Relaxed structures from a DFT study of an adlayer of ScCp on Sc/Si-terminated ScSi(010) (axes c < a < b)

They can include metastable forms and reference structures, such as a clean host or a free molecule. Learned potentials proposed many of the starting structures, and made any amorphous part.

A slab (C15H15Sc35Si32, net moment 0.9 μB), relaxed in rev-vdW-DF2 with the first 32 atoms held:
97
Lattice="10.8048 0 0 -0.896 10.7675 0 0 0 27.5" pbc="T T F"
Sc 0.619 0.673 6
Sc 6.022 0.673 6
Sc 3.096 3.365 6
Sc 8.499 3.365 6
Sc 0.171 6.057 6
Sc 5.574 6.057 6
Sc 2.648 8.749 6
Sc 8.051 8.749 6
Si 3.321 0.673 6.562
Si 8.723 0.673 6.562
Si 0.395 3.365 6.562
Si 5.798 3.365 6.562
Si 2.873 6.057 6.562
Si 8.275 6.057 6.562
Si -0.053 8.749 6.562
Si 5.35 8.749 6.562
Si 4.559 2.019 8.182
Si 9.961 2.019 8.182
Si 1.634 4.711 8.182
Si 7.036 4.711 8.182
Si 4.111 7.403 8.182
Si 9.514 7.403 8.182
Si 1.186 10.095 8.182
Si 6.588 10.095 8.182
Sc 1.858 2.019 8.744
Sc 7.26 2.019 8.744
Sc 4.335 4.711 8.744
Sc 9.738 4.711 8.744
Sc 1.41 7.403 8.744
Sc 6.812 7.403 8.744
Sc 3.887 10.095 8.744
Sc 9.289 10.095 8.744
Sc 4.559 2.015 10.934
Sc 9.966 2.018 10.946
Sc 1.627 4.691 10.938
Sc 7.04 4.71 10.94
Sc 4.112 7.403 10.915
Sc 9.502 7.402 10.945
Sc 1.181 10.101 10.926
Sc 6.599 10.102 10.948
Si 1.867 2.014 11.52
Si 7.26 2.023 11.509
Si 4.333 4.685 11.475
Si 9.743 4.719 11.529
Si 1.382 7.388 11.465
Si 6.816 7.413 11.498
Si 3.898 10.113 11.479
Si 9.292 10.095 11.506
Si 2.639 8.775 13.025
Si 8.505 3.358 13.144
Si 5.577 6.041 13.073
Si 0.612 0.677 13.154
Si 6.02 0.681 13.18
Si 3.112 3.352 13.183
Si 0.137 6.06 13.205
Si 8.062 8.754 13.173
Sc 3.314 0.633 13.645
Sc 8.72 0.674 13.593
Sc 5.806 3.39 13.645
Sc 2.869 6.097 13.553
Sc -0.024 8.729 13.64
Sc 5.316 8.712 13.638
Sc 0.42 3.39 13.656
Sc 8.238 6.072 13.682
Sc 2.719 8.428 15.64
H 1.031 2.536 15.685
H 6.867 3.221 15.721
Sc 5.123 6.072 15.66
H -0.524 9.46 15.746
H 8.375 5.472 15.828
Sc 0.781 5.855 15.835
H 2.208 0.629 15.857
C 6.563 4.152 16.232
C 0.468 9.348 16.222
C 0.796 3.412 16.315
H 9.362 3.499 16.278
C 7.361 5.356 16.262
C 1.43 10.412 16.328
C 10.3 3.849 16.704
H 2.817 3.89 17.149
C 1.742 4.029 17.19
C 0.773 8.387 17.241
C 5.631 4.23 17.308
C 6.895 6.149 17.351
C 2.3 10.1 17.415
H 4.902 3.464 17.563
H 7.286 7.125 17.633
H 0.114 7.574 17.566
H 3.145 10.704 17.744
C -0.355 4.765 17.773
C 5.826 5.457 17.981
C 1.899 8.864 17.969
C 1.031 4.855 18.088
H 9.633 5.27 18.288
H 5.245 5.819 18.828
H 2.387 8.347 18.794
H 1.469 5.47 18.873

A slab (C15H15Sc35Si32, net moment 2.1 μB), relaxed in rev-vdW-DF2 with the first 32 atoms held:
97
Lattice="10.8048 0 0 -0.896 10.7675 0 0 0 27.5" pbc="T T F"
Sc 0.619 0.673 6
Sc 6.022 0.673 6
Sc 3.096 3.365 6
Sc 8.499 3.365 6
Sc 0.171 6.057 6
Sc 5.574 6.057 6
Sc 2.648 8.749 6
Sc 8.051 8.749 6
Si 3.321 0.673 6.562
Si 8.723 0.673 6.562
Si 0.395 3.365 6.562
Si 5.798 3.365 6.562
Si 2.873 6.057 6.562
Si 8.275 6.057 6.562
Si -0.053 8.749 6.562
Si 5.35 8.749 6.562
Si 4.559 2.019 8.182
Si 9.961 2.019 8.182
Si 1.634 4.711 8.182
Si 7.036 4.711 8.182
Si 4.111 7.403 8.182
Si 9.514 7.403 8.182
Si 1.186 10.095 8.182
Si 6.588 10.095 8.182
Sc 1.858 2.019 8.744
Sc 7.26 2.019 8.744
Sc 4.335 4.711 8.744
Sc 9.738 4.711 8.744
Sc 1.41 7.403 8.744
Sc 6.812 7.403 8.744
Sc 3.887 10.095 8.744
Sc 9.289 10.095 8.744
Sc 4.561 2.016 10.932
Sc 9.97 2.018 10.947
Sc 1.625 4.694 10.938
Sc 7.036 4.713 10.94
Sc 4.118 7.404 10.919
Sc 9.51 7.405 10.945
Sc 1.182 10.098 10.931
Sc 6.6 10.106 10.941
Si 1.869 2.015 11.528
Si 7.262 2.028 11.509
Si 4.331 4.688 11.479
Si 9.739 4.715 11.519
Si 1.391 7.395 11.462
Si 6.822 7.416 11.496
Si 3.898 10.11 11.478
Si 9.299 10.096 11.514
Si 2.642 8.774 13.047
Si 8.505 3.36 13.145
Si 5.575 6.05 13.075
Si 0.626 0.664 13.174
Si 6.03 0.689 13.163
Si 3.11 3.358 13.18
Si 0.145 6.054 13.167
Si 8.061 8.758 13.166
Sc 3.334 0.633 13.641
Sc 8.725 0.677 13.589
Sc 5.804 3.399 13.649
Sc 2.871 6.101 13.562
Sc 5.32 8.726 13.623
Sc 0.418 3.387 13.667
Sc 8.24 6.075 13.678
Sc -0.025 8.711 13.673
H 1.069 2.519 15.714
H 6.843 3.247 15.738
Sc 5.137 6.133 15.669
Sc 2.721 8.649 15.698
H 3.293 1.275 15.827
H 8.403 5.451 15.785
Sc 0.772 5.858 15.794
C 6.563 4.195 16.231
C 7.382 5.385 16.216
C 0.819 3.403 16.327
H 9.383 3.47 16.268
C 3.407 0.314 16.363
H 5.63 0.2 16.641
C 10.316 3.839 16.691
H 0.385 10.556 16.849
C 3.743 10.615 16.917
C 1.447 10.393 17.021
H 2.827 3.913 17.172
C 1.75 4.048 17.196
C 5.657 4.31 17.327
C 6.955 6.208 17.301
H 4.925 3.56 17.62
H 7.378 7.178 17.558
C -0.357 4.784 17.739
C 2.02 9.49 17.944
C 3.437 9.626 17.879
C 5.892 5.546 17.972
C 1.025 4.891 18.065
H 9.626 5.302 18.23
H 4.162 9.066 18.466
H 1.472 8.809 18.593
H 1.451 5.533 18.834
H 5.338 5.934 18.825

A slab (C20H20Sc36Si32), relaxed in rev-vdW-DF2 with the first 32 atoms held:
108
Lattice="10.8048 0 0 -0.896 10.7675 0 0 0 27.5" pbc="T T F"
Sc 0.619 0.673 6
Sc 6.022 0.673 6
Sc 3.096 3.365 6
Sc 8.499 3.365 6
Sc 0.171 6.057 6
Sc 5.574 6.057 6
Sc 2.648 8.749 6
Sc 8.051 8.749 6
Si 3.321 0.673 6.562
Si 8.723 0.673 6.562
Si 0.395 3.365 6.562
Si 5.798 3.365 6.562
Si 2.873 6.057 6.562
Si 8.275 6.057 6.562
Si -0.053 8.749 6.562
Si 5.35 8.749 6.562
Si 4.559 2.019 8.182
Si 9.961 2.019 8.182
Si 1.634 4.711 8.182
Si 7.036 4.711 8.182
Si 4.111 7.403 8.182
Si 9.514 7.403 8.182
Si 1.186 10.095 8.182
Si 6.588 10.095 8.182
Sc 1.858 2.019 8.744
Sc 7.26 2.019 8.744
Sc 4.335 4.711 8.744
Sc 9.738 4.711 8.744
Sc 1.41 7.403 8.744
Sc 6.812 7.403 8.744
Sc 3.887 10.095 8.744
Sc 9.289 10.095 8.744
Sc 4.561 2.014 10.935
Sc 9.963 2.027 10.939
Sc 1.632 4.704 10.939
Sc 7.034 4.716 10.935
Sc 4.115 7.388 10.934
Sc 9.523 7.418 10.933
Sc 1.177 10.08 10.933
Sc 6.585 10.108 10.933
Si 1.863 2.017 11.493
Si 7.259 2.036 11.522
Si 4.336 4.694 11.523
Si 9.732 4.713 11.493
Si 1.418 7.395 11.497
Si 6.821 7.404 11.476
Si 3.878 10.092 11.476
Si 9.283 10.103 11.497
Si 0.637 0.674 13.119
Si 6.005 0.691 13.118
Si 5.591 6.038 13.119
Si 0.153 6.056 13.118
Si 2.629 8.737 13.133
Si 8.071 8.761 13.133
Si 3.092 3.357 13.161
Si 8.503 3.373 13.16
Sc 3.326 0.631 13.621
Sc 0.395 3.365 13.565
Sc 8.27 6.1 13.622
Sc 5.35 8.748 13.636
Sc 8.672 0.644 13.664
Sc 5.798 3.363 13.722
Sc 2.923 6.087 13.667
Sc -0.052 8.749 13.65
H 10.16 1.154 15.481
H 1.39 5.608 15.491
H 2.717 1.426 15.574
H 8.881 5.309 15.576
Sc 5.91 0.231 15.764
Sc 5.682 6.497 15.766
Sc 3.025 8.434 15.774
Sc 7.678 9.064 15.774
C 3.645 1.177 16.133
H 4.655 3.178 16.1
H 6.948 3.551 16.094
C 7.953 5.553 16.135
C 9.679 0.477 16.2
C 1.896 6.268 16.209
H 7.709 1.465 16.521
C 4.608 2.166 16.519
C 6.992 4.561 16.516
H 3.857 5.248 16.486
C 8.344 0.583 16.715
C 3.238 6.137 16.697
H -0.274 10.008 16.838
H 0.181 7.53 16.888
C 1.227 7.244 16.998
C 9.483 10.277 16.971
C 3.76 0.084 17.055
C 7.834 6.643 17.06
H 8.589 7.428 17.188
H 2.105 10.07 17.18
C 5.286 1.684 17.679
C 6.308 5.039 17.675
C 3.371 7.027 17.817
C 7.352 10.454 17.833
C 4.76 0.415 18.01
C 6.832 6.307 18.012
C 2.135 7.701 17.988
C 8.602 9.8 17.976
H 6.085 2.193 18.215
H 5.508 4.525 18.206
H 4.244 7.134 18.456
H 6.491 10.326 18.484
H 8.847 9.073 18.749
H 6.514 6.936 18.841
H 1.917 8.428 18.769
H 4.179 10.55 18.838

A slab (C20H20Sc36Si32), relaxed in rev-vdW-DF2 with the first 32 atoms held:
108
Lattice="10.8048 0 0 -0.896 10.7675 0 0 0 27.5" pbc="T T F"
Sc 0.619 0.673 6
Sc 6.022 0.673 6
Sc 3.096 3.365 6
Sc 8.499 3.365 6
Sc 0.171 6.057 6
Sc 5.574 6.057 6
Sc 2.648 8.749 6
Sc 8.051 8.749 6
Si 3.321 0.673 6.562
Si 8.723 0.673 6.562
Si 0.395 3.365 6.562
Si 5.798 3.365 6.562
Si 2.873 6.057 6.562
Si 8.275 6.057 6.562
Si -0.053 8.749 6.562
Si 5.35 8.749 6.562
Si 4.559 2.019 8.182
Si 9.961 2.019 8.182
Si 1.634 4.711 8.182
Si 7.036 4.711 8.182
Si 4.111 7.403 8.182
Si 9.514 7.403 8.182
Si 1.186 10.095 8.182
Si 6.588 10.095 8.182
Sc 1.858 2.019 8.744
Sc 7.26 2.019 8.744
Sc 4.335 4.711 8.744
Sc 9.738 4.711 8.744
Sc 1.41 7.403 8.744
Sc 6.812 7.403 8.744
Sc 3.887 10.095 8.744
Sc 9.289 10.095 8.744
Sc 4.56 2.016 10.934
Sc 9.962 2.029 10.939
Sc 1.631 4.706 10.939
Sc 7.034 4.719 10.935
Sc 4.115 7.39 10.933
Sc 9.523 7.42 10.934
Sc 1.176 10.082 10.932
Sc 6.585 10.111 10.933
Si 1.862 2.019 11.491
Si 7.259 2.039 11.522
Si 4.336 4.697 11.523
Si 9.731 4.716 11.495
Si 1.417 7.397 11.497
Si 6.821 7.407 11.478
Si 3.878 10.094 11.474
Si 9.282 10.105 11.497
Si 0.637 0.678 13.116
Si 6.004 0.694 13.113
Si 5.591 6.04 13.123
Si 0.153 6.058 13.122
Si 2.631 8.739 13.131
Si 8.071 8.764 13.136
Si 3.09 3.361 13.157
Si 8.501 3.376 13.163
Sc 3.324 0.633 13.617
Sc 0.395 3.367 13.564
Sc 8.269 6.102 13.624
Sc -0.049 8.753 13.649
Sc 5.351 8.754 13.635
Sc 8.67 0.647 13.668
Sc 5.793 3.364 13.722
Sc 2.923 6.091 13.666
H 10.223 1.125 15.496
H 2.724 1.466 15.547
H 1.43 5.601 15.495
H 8.888 5.328 15.587
Sc 5.915 0.254 15.761
Sc 5.69 6.515 15.769
Sc 3.027 8.453 15.773
Sc 7.673 9.081 15.776
C 3.649 1.212 16.109
H 4.663 3.211 16.07
H 6.952 3.576 16.125
C 7.962 5.574 16.148
C 9.701 0.479 16.214
C 1.915 6.279 16.212
H 7.74 1.512 16.441
C 4.618 2.197 16.489
C 7.004 4.587 16.544
H 3.881 5.286 16.54
C 8.349 0.62 16.672
C 3.247 6.169 16.729
H 0.173 7.53 16.841
H -0.307 9.98 16.94
C 3.751 0.128 17.043
C 1.22 7.256 16.976
C 9.451 10.273 17.025
C 7.841 6.676 17.059
H 8.6 7.459 17.181
H 2.095 10.114 17.164
C 5.286 1.722 17.659
C 6.32 5.077 17.696
C 3.349 7.074 17.84
C 7.293 10.508 17.799
C 4.747 0.461 18
C 6.84 6.351 18.015
C 2.103 7.736 17.977
C 8.521 9.829 18
H 6.087 2.23 18.194
H 5.521 4.569 18.234
H 6.41 10.415 18.424
H 4.211 7.201 18.489
H 1.862 8.471 18.745
H 6.522 6.99 18.837
H 8.719 9.107 18.791
H 4.156 10.603 18.837

A slab (C20H20Sc36Si32), relaxed in rev-vdW-DF2 with the first 32 atoms held:
108
Lattice="10.8048 0 0 -0.896 10.7675 0 0 0 27.5" pbc="T T F"
Sc 0.619 0.673 6
Sc 6.022 0.673 6
Sc 3.096 3.365 6
Sc 8.499 3.365 6
Sc 0.171 6.057 6
Sc 5.574 6.057 6
Sc 2.648 8.749 6
Sc 8.051 8.749 6
Si 3.321 0.673 6.562
Si 8.723 0.673 6.562
Si 0.395 3.365 6.562
Si 5.798 3.365 6.562
Si 2.873 6.057 6.562
Si 8.275 6.057 6.562
Si -0.053 8.749 6.562
Si 5.35 8.749 6.562
Si 4.559 2.019 8.182
Si 9.961 2.019 8.182
Si 1.634 4.711 8.182
Si 7.036 4.711 8.182
Si 4.111 7.403 8.182
Si 9.514 7.403 8.182
Si 1.186 10.095 8.182
Si 6.588 10.095 8.182
Sc 1.858 2.019 8.744
Sc 7.26 2.019 8.744
Sc 4.335 4.711 8.744
Sc 9.738 4.711 8.744
Sc 1.41 7.403 8.744
Sc 6.812 7.403 8.744
Sc 3.887 10.095 8.744
Sc 9.289 10.095 8.744
Sc 4.565 2.037 10.937
Sc 9.944 2.023 10.938
Sc 1.635 4.711 10.926
Sc 4.13 7.398 10.938
Sc 9.509 7.385 10.937
Sc 1.186 10.095 10.902
Sc 7.037 4.71 10.958
Sc 6.589 10.094 10.952
Si 1.854 2.043 11.47
Si 7.253 2.023 11.529
Si 4.335 4.719 11.526
Si 9.739 4.702 11.525
Si 1.415 7.378 11.47
Si 6.821 7.398 11.529
Si 3.901 10.109 11.47
Si 9.277 10.08 11.47
Si 0.605 0.698 13.027
Si 2.665 8.724 13.027
Si 6.028 0.673 13.172
Si 3.075 3.38 13.164
Si 8.488 3.378 13.165
Si 0.194 6.042 13.164
Si 5.586 6.043 13.166
Si 8.046 8.748 13.171
Sc 3.299 0.637 13.574
Sc -0.029 8.784 13.574
Sc 8.72 0.63 13.695
Sc 0.39 3.326 13.659
Sc 5.762 3.32 13.682
Sc 2.879 6.096 13.659
Sc 8.312 6.1 13.678
Sc 5.354 8.791 13.695
Sc 0.882 0.463 15.639
Sc 2.389 8.96 15.64
H 8.446 1.343 15.747
H 4.917 4.002 15.688
H 9.114 5.401 15.687
H 5.63 8.079 15.745
Sc 5.452 0.704 15.834
H 10.167 3.4 15.77
H 3.907 6.024 15.772
Sc 8.625 8.713 15.832
C 9.469 1.301 16.175
C 10.376 2.424 16.239
C 3.699 7.001 16.241
C 4.607 8.123 16.174
C 5.241 3.154 16.319
H 7.481 3.259 16.277
H 6.575 6.182 16.319
C 8.816 6.26 16.315
C 6.575 2.823 16.695
C 7.494 6.608 16.718
H 0.006 6.882 17.114
H 3.27 2.508 17.159
C 4.353 2.457 17.194
C 9.729 6.947 17.172
C 9.808 0.414 17.252
C 4.272 9.01 17.251
C 0.426 2.219 17.367
C 2.847 7.207 17.37
H 4.904 9.828 17.619
H 8.284 10.362 17.621
H 1.207 2.901 17.699
H 2.066 6.527 17.705
C 6.507 1.894 17.764
C 7.594 7.537 17.784
C 0.091 0.992 17.972
C 3.185 8.434 17.974
C 5.135 1.693 18.088
C 8.975 7.722 18.08
H 7.364 1.462 18.278
H 6.752 7.981 18.313
H 0.591 0.548 18.831
H 2.688 8.879 18.834
H 4.753 1.05 18.879
H 9.382 8.363 18.861

A slab (C20H20Sc36Si32), relaxed in rev-vdW-DF2 with the first 32 atoms held:
108
Lattice="10.8048 0 0 -0.896 10.7675 0 0 0 27.5" pbc="T T F"
Sc 0.619 0.673 6
Sc 6.022 0.673 6
Sc 3.096 3.365 6
Sc 8.499 3.365 6
Sc 0.171 6.057 6
Sc 5.574 6.057 6
Sc 2.648 8.749 6
Sc 8.051 8.749 6
Si 3.321 0.673 6.562
Si 8.723 0.673 6.562
Si 0.395 3.365 6.562
Si 5.798 3.365 6.562
Si 2.873 6.057 6.562
Si 8.275 6.057 6.562
Si -0.053 8.749 6.562
Si 5.35 8.749 6.562
Si 4.559 2.019 8.182
Si 9.961 2.019 8.182
Si 1.634 4.711 8.182
Si 7.036 4.711 8.182
Si 4.111 7.403 8.182
Si 9.514 7.403 8.182
Si 1.186 10.095 8.182
Si 6.588 10.095 8.182
Sc 1.858 2.019 8.744
Sc 7.26 2.019 8.744
Sc 4.335 4.711 8.744
Sc 9.738 4.711 8.744
Sc 1.41 7.403 8.744
Sc 6.812 7.403 8.744
Sc 3.887 10.095 8.744
Sc 9.289 10.095 8.744
Sc 4.541 2.023 10.938
Sc 9.967 2.037 10.937
Sc 7.036 4.711 10.926
Sc 4.106 7.385 10.937
Sc 9.532 7.399 10.938
Sc 6.589 10.095 10.902
Sc 1.634 4.711 10.958
Sc 1.186 10.095 10.952
Si 1.85 2.024 11.528
Si 7.256 2.044 11.47
Si 4.336 4.703 11.525
Si 9.737 4.72 11.525
Si 1.418 7.399 11.529
Si 6.817 7.379 11.47
Si 3.874 10.081 11.47
Si 9.303 10.109 11.47
Si 6.007 0.698 13.028
Si 8.067 8.724 13.028
Si 0.625 0.674 13.171
Si 3.086 3.378 13.166
Si 8.477 3.38 13.164
Si 0.183 6.044 13.166
Si 5.596 6.042 13.164
Si 2.644 8.748 13.172
Sc 8.701 0.638 13.574
Sc 5.373 8.784 13.575
Sc 3.317 0.631 13.695
Sc 0.36 3.322 13.678
Sc 5.792 3.326 13.659
Sc 2.909 6.101 13.68
Sc 8.281 6.096 13.659
Sc -0.049 8.792 13.695
Sc 6.284 0.463 15.64
Sc 7.792 8.962 15.64
H 3.044 1.344 15.746
H 10.363 4.023 15.687
H 3.731 5.408 15.685
H 0.225 8.074 15.742
Sc 0.047 0.711 15.832
H 4.767 3.399 15.774
H 9.301 6.023 15.78
Sc 3.222 8.714 15.833
C 4.067 1.301 16.176
C 4.975 2.422 16.242
C 9.098 7.002 16.246
C 10.008 8.122 16.174
C -0.143 3.164 16.315
H 2.098 3.242 16.317
H 1.181 6.172 16.299
C 3.422 6.262 16.315
C 1.179 2.816 16.716
C 2.094 6.603 16.706
H 8.668 2.542 17.116
H 5.406 6.894 17.133
C 9.749 2.478 17.173
C 4.324 6.953 17.181
C 9.677 9.014 17.248
C 4.402 0.413 17.253
C 5.828 2.215 17.371
C 8.248 7.215 17.376
H -0.494 9.832 17.613
H 2.877 10.361 17.62
H 6.61 2.896 17.704
H 7.465 6.537 17.714
C 1.08 1.886 17.782
C 2.18 7.532 17.774
C 5.49 0.988 17.974
C 8.59 8.443 17.974
C 10.504 1.702 18.08
C 3.557 7.723 18.083
H 1.922 1.442 18.311
H 1.331 7.97 18.296
H 5.989 0.543 18.834
H 8.094 8.893 18.834
H 10.099 1.061 18.861
H 3.953 8.365 18.868

A slab (C25H25Sc37Si32), relaxed in rev-vdW-DF2 with the first 32 atoms held:
119
Lattice="10.8048 0 0 -0.896 10.7675 0 0 0 27.5" pbc="T T F"
Sc 0.619 0.673 6
Sc 6.022 0.673 6
Sc 3.096 3.365 6
Sc 8.499 3.365 6
Sc 0.171 6.057 6
Sc 5.574 6.057 6
Sc 2.648 8.749 6
Sc 8.051 8.749 6
Si 3.321 0.673 6.562
Si 8.723 0.673 6.562
Si 0.395 3.365 6.562
Si 5.798 3.365 6.562
Si 2.873 6.057 6.562
Si 8.275 6.057 6.562
Si -0.053 8.749 6.562
Si 5.35 8.749 6.562
Si 4.559 2.019 8.182
Si 9.961 2.019 8.182
Si 1.634 4.711 8.182
Si 7.036 4.711 8.182
Si 4.111 7.403 8.182
Si 9.514 7.403 8.182
Si 1.186 10.095 8.182
Si 6.588 10.095 8.182
Sc 1.858 2.019 8.744
Sc 7.26 2.019 8.744
Sc 4.335 4.711 8.744
Sc 9.738 4.711 8.744
Sc 1.41 7.403 8.744
Sc 6.812 7.403 8.744
Sc 3.887 10.095 8.744
Sc 9.289 10.095 8.744
Sc 4.547 2.012 10.937
Sc 9.954 2.031 10.944
Sc 1.625 4.709 10.94
Sc 7.031 4.705 10.93
Sc 4.11 7.385 10.919
Sc 9.52 7.42 10.935
Sc 1.184 10.095 10.941
Sc 6.606 10.095 10.937
Si 1.841 2.028 11.507
Si 7.248 2.026 11.52
Si 4.332 4.687 11.508
Si 9.725 4.723 11.505
Si 1.405 7.396 11.488
Si 6.823 7.391 11.478
Si 3.897 10.089 11.458
Si 9.299 10.104 11.524
Si 6.037 0.657 13.114
Si 3.087 3.381 13.127
Si 8.484 3.375 13.145
Si 5.575 6.01 13.117
Si 0.14 6.075 13.13
Si 2.632 8.741 13.094
Si 8.067 8.747 13.148
Si 0.643 0.695 13.203
Sc 3.332 0.622 13.598
Sc 0.37 3.382 13.645
Sc 2.897 6.101 13.614
Sc 8.238 6.08 13.623
Sc 5.309 8.699 13.596
Sc 8.748 0.658 13.657
Sc -0.012 8.77 13.664
Sc 5.775 3.325 13.763
H 2.862 1.669 15.299
H 9.483 1.303 15.535
H 1.857 5.548 15.502
H 8.828 5.287 15.584
H 0.03 4.402 15.688
Sc 5.612 6.449 15.75
Sc 5.889 0.294 15.774
Sc 2.987 8.595 15.767
Sc 7.45 9.046 15.845
C 3.775 1.263 15.861
C 9.201 0.281 15.999
Sc 0.738 1.21 15.982
H 4.747 3.292 16.023
H 0.057 7.399 16.133
H -0.735 9.584 16.109
H 6.925 3.541 16.213
C 7.916 5.542 16.16
C 2.057 6.397 16.175
C 4.705 2.251 16.387
C 0.321 3.571 16.357
H 2.562 3.701 16.414
C 6.979 4.563 16.601
C 1.055 7.325 16.579
C 9.357 10.219 16.692
C 3.728 0.171 16.837
C 1.642 3.318 16.844
H 1.96 10.261 16.918
C 8.05 0.314 16.952
C 7.784 6.683 17.013
H 7.476 1.254 17.052
C 3.148 6.5 17.091
H 8.553 7.462 17.102
H 9.135 2.938 17.171
C 10.219 2.907 17.242
H 3.938 5.748 17.214
C 5.133 1.8 17.68
C 6.289 5.093 17.729
C 1.534 7.999 17.737
C 8.782 9.758 17.942
C 4.561 0.552 17.951
C 1.545 2.461 17.963
C 6.785 6.395 17.987
C 2.819 7.497 18.052
C 7.53 10.318 18.126
C 0.166 2.213 18.212
H 5.849 2.307 18.326
H 5.517 4.585 18.304
H 1.002 8.772 18.29
H 2.385 2.06 18.527
H 9.273 9.072 18.634
H 6.457 7.067 18.777
H 3.857 10.709 18.832
H 3.452 7.824 18.875
H 10.563 1.581 18.997
H 6.894 10.166 19

A slab (C25H25Sc37Si32), relaxed in rev-vdW-DF2 with the first 32 atoms held:
119
Lattice="10.8048 0 0 -0.896 10.7675 0 0 0 27.5" pbc="T T F"
Sc 0.619 0.673 6
Sc 6.022 0.673 6
Sc 3.096 3.365 6
Sc 8.499 3.365 6
Sc 0.171 6.057 6
Sc 5.574 6.057 6
Sc 2.648 8.749 6
Sc 8.051 8.749 6
Si 3.321 0.673 6.562
Si 8.723 0.673 6.562
Si 0.395 3.365 6.562
Si 5.798 3.365 6.562
Si 2.873 6.057 6.562
Si 8.275 6.057 6.562
Si -0.053 8.749 6.562
Si 5.35 8.749 6.562
Si 4.559 2.019 8.182
Si 9.961 2.019 8.182
Si 1.634 4.711 8.182
Si 7.036 4.711 8.182
Si 4.111 7.403 8.182
Si 9.514 7.403 8.182
Si 1.186 10.095 8.182
Si 6.588 10.095 8.182
Sc 1.858 2.019 8.744
Sc 7.26 2.019 8.744
Sc 4.335 4.711 8.744
Sc 9.738 4.711 8.744
Sc 1.41 7.403 8.744
Sc 6.812 7.403 8.744
Sc 3.887 10.095 8.744
Sc 9.289 10.095 8.744
Sc 4.544 2.009 10.937
Sc 9.952 2.028 10.944
Sc 1.623 4.706 10.939
Sc 7.03 4.7 10.931
Sc 4.108 7.381 10.919
Sc 9.517 7.416 10.935
Sc 1.182 10.092 10.941
Sc 6.604 10.091 10.937
Si 1.838 2.025 11.507
Si 7.246 2.022 11.521
Si 4.33 4.683 11.507
Si 9.723 4.719 11.506
Si 1.402 7.392 11.488
Si 6.821 7.387 11.478
Si 3.894 10.084 11.457
Si 9.297 10.1 11.524
Si 6.035 0.652 13.112
Si 3.084 3.378 13.126
Si 8.482 3.369 13.145
Si 5.573 6.004 13.118
Si 0.138 6.07 13.131
Si 2.63 8.737 13.095
Si 8.065 8.743 13.148
Si 0.639 0.69 13.205
Sc 3.328 0.619 13.596
Sc 0.368 3.378 13.647
Sc 2.895 6.097 13.613
Sc 8.235 6.075 13.623
Sc 5.306 8.694 13.595
Sc 8.744 0.653 13.658
Sc -0.015 8.766 13.663
Sc 5.772 3.318 13.765
H 2.851 1.664 15.297
H 9.479 1.294 15.538
H 1.919 5.514 15.52
H 8.814 5.243 15.57
H 0.05 4.401 15.697
Sc 5.883 0.292 15.774
Sc 5.611 6.44 15.751
Sc 2.987 8.592 15.77
Sc 7.443 9.039 15.844
C 3.768 1.257 15.853
C 9.196 0.272 16
Sc 0.733 1.202 15.987
H 4.732 3.292 16.009
H 0.071 7.345 16.08
H -0.751 9.563 16.105
H 6.901 3.53 16.245
C 7.913 5.517 16.154
C 2.089 6.381 16.18
C 4.7 2.25 16.373
C 0.325 3.565 16.366
H 2.566 3.681 16.459
C 1.059 7.296 16.55
C 6.972 4.555 16.621
C 9.352 10.207 16.692
C 3.722 0.171 16.837
C 1.637 3.301 16.872
H 1.955 10.26 16.924
C 8.046 0.307 16.953
C 7.8 6.674 16.989
H 7.472 1.248 17.055
H 9.124 2.941 17.149
C 3.154 6.515 17.122
H 8.578 7.447 17.054
C 10.206 2.903 17.235
H 3.959 5.785 17.271
C 5.124 1.808 17.671
C 6.298 5.109 17.746
C 1.498 7.99 17.711
C 4.553 0.562 17.95
C 8.772 9.743 17.94
C 1.518 2.44 17.985
C 6.808 6.411 17.978
C 2.784 7.516 18.062
C 7.522 10.306 18.125
C 0.134 2.2 18.212
H 0.939 8.761 18.242
H 5.838 2.321 18.316
H 5.53 4.615 18.339
H 2.347 2.032 18.56
H 9.259 9.053 18.63
H 6.494 7.099 18.761
H 3.849 10.726 18.837
H 3.391 7.863 18.896
H 10.515 1.566 18.988
H 6.885 10.154 18.997
